Relaxed surfaces of Sr2Ga2O5 (Pbca)

Miller indices refer to the conventional cell with roughly a = 9.6 Å, b = 10.7 Å, c = 10.0 Å. A slab's termination, or an adsorbate's site, needn't be the most stable one. Unless it was free, the lattice is the bulk crystal's, which may come from another functional.

A (010) slab (16 Ga, 40 O and 16 Sr atoms), relaxed in r2SCAN with the first 50 atoms held:
72
Lattice="9.6473 0 0 0 9.9819 0 0 0 26.5917" pbc="T T F"
Sr 2.281 2.443 6.861
Sr 7.105 2.548 6.861
O 9.634 1.891 7.298
O 4.81 3.1 7.298
Sr 4.295 5.573 7.362
Sr 9.119 9.4 7.362
O 7.035 0.353 7.516
O 2.211 4.638 7.516
O 8.721 6.642 8.635
O 3.897 8.331 8.635
O 3.016 1.248 8.701
O 7.84 3.743 8.701
O 5.878 6.111 8.863
O 1.054 8.862 8.863
Ga 4.482 2.377 9.017
Ga 9.306 2.614 9.017
Ga 6.998 0.334 9.343
Ga 2.174 4.657 9.343
Ga 7.521 5.449 9.406
Ga 2.697 9.524 9.406
Ga 0.365 7.348 9.693
Ga 5.189 7.625 9.693
O 8.599 1.189 10.017
O 5.695 1.41 10.03
O 0.872 3.581 10.03
O 3.776 3.801 10.017
O 1.859 6.269 10.097
O 6.682 8.704 10.097
O 7.299 5.122 11.234
O 2.475 9.851 11.234
O 4.721 7.321 11.43
O 9.545 7.652 11.43
Sr 2.4 2.454 11.805
Sr 7.223 2.537 11.805
Sr 0.059 0.056 12.034
Sr 4.882 4.935 12.034
Sr 0.059 5.047 12.057
Sr 4.882 9.926 12.057
Sr 2.4 7.445 12.287
Sr 7.223 7.528 12.287
O 4.721 2.33 12.662
O 9.545 2.661 12.662
O 7.299 0.131 12.858
O 2.475 4.86 12.858
O 1.859 1.278 13.995
O 6.682 3.713 13.995
O 8.599 6.18 14.075
O 5.695 6.401 14.062
O 0.872 8.572 14.062
O 3.776 8.792 14.075
Ga 0.411 2.351 14.392
Ga 5.235 2.64 14.392
Ga 7.543 0.46 14.687
Ga 2.72 4.531 14.687
Ga 6.998 5.329 14.749
Ga 2.174 9.644 14.749
Ga 4.487 7.372 15.078
Ga 9.311 7.6 15.078
O 5.906 1.125 15.235
O 1.082 3.866 15.235
O 8.746 1.661 15.445
O 3.922 3.33 15.445
O 3.028 6.237 15.394
O 7.852 8.736 15.394
O 7.034 5.342 16.573
O 2.21 9.631 16.573
Sr 4.29 0.608 16.71
Sr 9.114 4.383 16.71
O 9.639 6.872 16.792
O 4.815 8.101 16.792
Sr 2.284 7.434 17.231
Sr 7.108 7.539 17.231

A (010) slab with F added as an adsorbate (1 F, 16 Ga, 40 O and 16 Sr atoms, net moment 1 μB), relaxed in r2SCAN with the first 50 atoms held:
73
Lattice="9.6473 0 0 0 9.9819 0 0 0 26.5917" pbc="T T F"
Sr 2.281 2.443 6.861
Sr 7.105 2.548 6.861
O 9.634 1.891 7.298
O 4.81 3.1 7.298
Sr 4.295 5.573 7.362
Sr 9.119 9.4 7.362
O 7.035 0.353 7.516
O 2.211 4.638 7.516
O 8.721 6.642 8.635
O 3.897 8.331 8.635
O 3.016 1.248 8.701
O 7.84 3.743 8.701
O 5.878 6.111 8.863
O 1.054 8.862 8.863
Ga 4.482 2.377 9.017
Ga 9.306 2.614 9.017
Ga 6.998 0.334 9.343
Ga 2.174 4.657 9.343
Ga 7.521 5.449 9.406
Ga 2.697 9.524 9.406
Ga 0.365 7.348 9.693
Ga 5.189 7.625 9.693
O 8.599 1.189 10.017
O 5.695 1.41 10.03
O 0.872 3.581 10.03
O 3.776 3.801 10.017
O 1.859 6.269 10.097
O 6.682 8.704 10.097
O 7.299 5.122 11.234
O 2.475 9.851 11.234
O 4.721 7.321 11.43
O 9.545 7.652 11.43
Sr 2.4 2.454 11.805
Sr 7.223 2.537 11.805
Sr 0.059 0.056 12.034
Sr 4.882 4.935 12.034
Sr 0.059 5.047 12.057
Sr 4.882 9.926 12.057
Sr 2.4 7.445 12.287
Sr 7.223 7.528 12.287
O 4.721 2.33 12.662
O 9.545 2.661 12.662
O 7.299 0.131 12.858
O 2.475 4.86 12.858
O 1.859 1.278 13.995
O 6.682 3.713 13.995
O 8.599 6.18 14.075
O 5.695 6.401 14.062
O 0.872 8.572 14.062
O 3.776 8.792 14.075
Ga 0.432 2.336 14.363
Ga 5.169 2.664 14.412
Ga 7.444 0.423 14.679
Ga 2.575 4.562 14.698
Ga 7.044 5.361 14.737
Ga 2.211 9.643 14.792
Ga 4.417 7.303 15.033
Ga 9.244 7.645 15.034
O 5.874 1.195 15.308
O 0.948 3.84 15.344
O 2.842 6.307 15.268
O 8.749 1.561 15.38
O 3.919 3.521 15.397
O 7.734 8.707 15.354
O 7.292 5.367 16.576
O 2.314 9.56 16.608
Sr 8.71 3.512 16.698
O 9.539 7.075 16.809
O 4.753 7.804 16.772
Sr 4.58 0.251 16.998
Sr 2.287 7.337 17.255
Sr 7.074 7.692 17.407
F 6.257 9.634 18.57

A (010) slab with F added as an adsorbate (1 F, 16 Ga, 40 O and 16 Sr atoms, net moment 1 μB), relaxed in r2SCAN with the first 50 atoms held:
73
Lattice="9.6473 0 0 0 9.9819 0 0 0 26.5917" pbc="T T F"
Sr 2.281 2.443 6.861
Sr 7.105 2.548 6.861
O 9.634 1.891 7.298
O 4.81 3.1 7.298
Sr 4.295 5.573 7.362
Sr 9.119 9.4 7.362
O 7.035 0.353 7.516
O 2.211 4.638 7.516
O 8.721 6.642 8.635
O 3.897 8.331 8.635
O 3.016 1.248 8.701
O 7.84 3.743 8.701
O 5.878 6.111 8.863
O 1.054 8.862 8.863
Ga 4.482 2.377 9.017
Ga 9.306 2.614 9.017
Ga 6.998 0.334 9.343
Ga 2.174 4.657 9.343
Ga 7.521 5.449 9.406
Ga 2.697 9.524 9.406
Ga 0.365 7.348 9.693
Ga 5.189 7.625 9.693
O 8.599 1.189 10.017
O 5.695 1.41 10.03
O 0.872 3.581 10.03
O 3.776 3.801 10.017
O 1.859 6.269 10.097
O 6.682 8.704 10.097
O 7.299 5.122 11.234
O 2.475 9.851 11.234
O 4.721 7.321 11.43
O 9.545 7.652 11.43
Sr 2.4 2.454 11.805
Sr 7.223 2.537 11.805
Sr 0.059 0.056 12.034
Sr 4.882 4.935 12.034
Sr 0.059 5.047 12.057
Sr 4.882 9.926 12.057
Sr 2.4 7.445 12.287
Sr 7.223 7.528 12.287
O 4.721 2.33 12.662
O 9.545 2.661 12.662
O 7.299 0.131 12.858
O 2.475 4.86 12.858
O 1.859 1.278 13.995
O 6.682 3.713 13.995
O 8.599 6.18 14.075
O 5.695 6.401 14.062
O 0.872 8.572 14.062
O 3.776 8.792 14.075
Ga 0.404 2.371 14.407
Ga 5.233 2.641 14.396
Ga 7.47 0.397 14.675
Ga 2.654 4.58 14.69
Ga 7.051 5.324 14.79
Ga 2.182 9.625 14.78
Ga 9.278 7.64 15.049
Ga 4.477 7.36 15.092
O 5.873 1.136 15.255
O 1.028 3.88 15.253
O 7.737 8.683 15.342
O 8.771 1.512 15.379
O 3.897 3.377 15.39
O 2.989 6.26 15.397
O 7.205 5.315 16.601
O 2.27 9.592 16.591
Sr 4.373 0.454 16.83
O 9.606 7.074 16.761
O 4.859 8.047 16.798
Sr 9.468 4.659 17.075
Sr 7.156 7.517 17.293
Sr 2.257 7.289 17.413
F 1.413 5.404 18.657

A (010) slab with F added as an adsorbate (1 F, 16 Ga, 40 O and 16 Sr atoms, net moment 1 μB), relaxed in r2SCAN with the first 50 atoms held:
73
Lattice="9.6473 0 0 0 9.9819 0 0 0 26.5917" pbc="T T F"
Sr 2.281 2.443 6.861
Sr 7.105 2.548 6.861
O 9.634 1.891 7.298
O 4.81 3.1 7.298
Sr 4.295 5.573 7.362
Sr 9.119 9.4 7.362
O 7.035 0.353 7.516
O 2.211 4.638 7.516
O 8.721 6.642 8.635
O 3.897 8.331 8.635
O 3.016 1.248 8.701
O 7.84 3.743 8.701
O 5.878 6.111 8.863
O 1.054 8.862 8.863
Ga 4.482 2.377 9.017
Ga 9.306 2.614 9.017
Ga 6.998 0.334 9.343
Ga 2.174 4.657 9.343
Ga 7.521 5.449 9.406
Ga 2.697 9.524 9.406
Ga 0.365 7.348 9.693
Ga 5.189 7.625 9.693
O 8.599 1.189 10.017
O 5.695 1.41 10.03
O 0.872 3.581 10.03
O 3.776 3.801 10.017
O 1.859 6.269 10.097
O 6.682 8.704 10.097
O 7.299 5.122 11.234
O 2.475 9.851 11.234
O 4.721 7.321 11.43
O 9.545 7.652 11.43
Sr 2.4 2.454 11.805
Sr 7.223 2.537 11.805
Sr 0.059 0.056 12.034
Sr 4.882 4.935 12.034
Sr 0.059 5.047 12.057
Sr 4.882 9.926 12.057
Sr 2.4 7.445 12.287
Sr 7.223 7.528 12.287
O 4.721 2.33 12.662
O 9.545 2.661 12.662
O 7.299 0.131 12.858
O 2.475 4.86 12.858
O 1.859 1.278 13.995
O 6.682 3.713 13.995
O 8.599 6.18 14.075
O 5.695 6.401 14.062
O 0.872 8.572 14.062
O 3.776 8.792 14.075
Ga 0.415 2.365 14.411
Ga 5.156 2.677 14.37
Ga 7.472 0.35 14.657
Ga 2.603 4.597 14.702
Ga 7.068 5.349 14.758
Ga 2.196 9.644 14.786
Ga 9.271 7.638 15.049
Ga 4.473 7.348 15.076
O 5.954 1.272 15.319
O 0.997 3.87 15.298
O 2.933 6.307 15.327
O 7.679 8.634 15.325
O 8.774 1.467 15.361
O 3.93 3.498 15.418
O 7.108 5.197 16.576
O 2.314 9.567 16.599
Sr 7.399 2.829 16.753
O 9.589 7.248 16.824
O 4.847 7.931 16.811
Sr 4.516 0.371 16.945
Sr 2.255 7.344 17.283
Sr 7.161 7.402 17.315
F 6.203 1.429 18.277

A (010) slab (16 Ga, 40 O and 16 Sr atoms), relaxed in r2SCAN with the first 50 atoms held:
72
Lattice="9.6473 0 0 0 9.9819 0 0 0 26.5917" pbc="T T F"
Sr 2.281 2.443 6.861
Sr 7.105 2.548 6.861
O 9.634 1.891 7.298
O 4.81 3.1 7.298
Sr 4.295 5.573 7.362
Sr 9.119 9.4 7.362
O 7.035 0.353 7.516
O 2.211 4.638 7.516
O 8.721 6.642 8.635
O 3.897 8.331 8.635
O 3.016 1.248 8.701
O 7.84 3.743 8.701
O 5.878 6.111 8.863
O 1.054 8.862 8.863
Ga 4.482 2.377 9.017
Ga 9.306 2.614 9.017
Ga 6.998 0.334 9.343
Ga 2.174 4.657 9.343
Ga 7.521 5.449 9.406
Ga 2.697 9.524 9.406
Ga 0.365 7.348 9.693
Ga 5.189 7.625 9.693
O 8.599 1.189 10.017
O 5.695 1.41 10.03
O 0.872 3.581 10.03
O 3.776 3.801 10.017
O 1.859 6.269 10.097
O 6.682 8.704 10.097
O 7.299 5.122 11.234
O 2.475 9.851 11.234
O 4.721 7.321 11.43
O 9.545 7.652 11.43
Sr 2.4 2.454 11.805
Sr 7.223 2.537 11.805
Sr 0.059 0.056 12.034
Sr 4.882 4.935 12.034
Sr 0.059 5.047 12.057
Sr 4.882 9.926 12.057
Sr 2.4 7.445 12.287
Sr 7.223 7.528 12.287
O 4.721 2.33 12.662
O 9.545 2.661 12.662
O 7.299 0.131 12.858
O 2.475 4.86 12.858
O 1.859 1.278 13.995
O 6.682 3.713 13.995
O 8.599 6.18 14.075
O 5.695 6.401 14.062
O 0.872 8.572 14.062
O 3.776 8.792 14.075
Ga 0.442 2.351 14.368
Ga 5.203 2.666 14.4
Ga 7.509 0.431 14.68
Ga 2.651 4.55 14.701
Ga 7.021 5.342 14.738
Ga 2.172 9.638 14.76
Ga 4.474 7.35 15.08
Ga 9.299 7.609 15.082
O 5.925 1.187 15.275
O 1.006 3.87 15.292
O 8.756 1.627 15.419
O 3.894 3.385 15.425
O 2.977 6.265 15.36
O 7.791 8.718 15.369
Sr 8.789 3.74 16.639
O 7.061 5.238 16.565
O 2.237 9.615 16.579
Sr 4.373 0.422 16.733
O 9.595 7.027 16.818
O 4.845 8.022 16.799
Sr 2.212 7.383 17.237
Sr 7.171 7.429 17.239

A (010) slab (16 Ga, 40 O and 16 Sr atoms), relaxed in HSE06+D4 with the first 50 atoms held:
72
Lattice="9.6473 0 0 0 9.9819 0 0 0 26.5917" pbc="T T F"
Sr 2.281 2.443 6.861
Sr 7.105 2.548 6.861
O 9.634 1.891 7.298
O 4.81 3.1 7.298
Sr 4.295 5.573 7.362
Sr 9.119 9.4 7.362
O 7.035 0.353 7.516
O 2.211 4.638 7.516
O 8.721 6.642 8.635
O 3.897 8.331 8.635
O 3.016 1.248 8.701
O 7.84 3.743 8.701
O 5.878 6.111 8.863
O 1.054 8.862 8.863
Ga 4.482 2.377 9.017
Ga 9.306 2.614 9.017
Ga 6.998 0.334 9.343
Ga 2.174 4.657 9.343
Ga 7.521 5.449 9.406
Ga 2.697 9.524 9.406
Ga 0.365 7.348 9.693
Ga 5.189 7.625 9.693
O 8.599 1.189 10.017
O 5.695 1.41 10.03
O 0.872 3.581 10.03
O 3.776 3.801 10.017
O 1.859 6.269 10.097
O 6.682 8.704 10.097
O 7.299 5.122 11.234
O 2.475 9.851 11.234
O 4.721 7.321 11.43
O 9.545 7.652 11.43
Sr 2.4 2.454 11.805
Sr 7.223 2.537 11.805
Sr 0.059 0.056 12.034
Sr 4.882 4.935 12.034
Sr 0.059 5.047 12.057
Sr 4.882 9.926 12.057
Sr 2.4 7.445 12.287
Sr 7.223 7.528 12.287
O 4.721 2.33 12.662
O 9.545 2.661 12.662
O 7.299 0.131 12.858
O 2.475 4.86 12.858
O 1.859 1.278 13.995
O 6.682 3.713 13.995
O 8.599 6.18 14.075
O 5.695 6.401 14.062
O 0.872 8.572 14.062
O 3.776 8.792 14.075
Ga 0.405 2.342 14.387
Ga 5.229 2.649 14.387
Ga 7.535 0.454 14.678
Ga 2.712 4.537 14.678
Ga 7.001 5.324 14.736
Ga 2.177 9.649 14.736
Ga 4.479 7.362 15.058
Ga 9.303 7.611 15.058
O 5.894 1.125 15.212
O 1.07 3.866 15.212
O 8.758 1.618 15.424
O 3.934 3.373 15.424
O 3.015 6.246 15.381
O 7.839 8.726 15.381
O 7.073 5.34 16.558
O 2.249 9.633 16.558
Sr 4.347 0.525 16.705
Sr 9.171 4.466 16.705
O 0.005 6.902 16.776
O 4.829 8.071 16.776
Sr 2.286 7.447 17.203
Sr 7.11 7.526 17.203
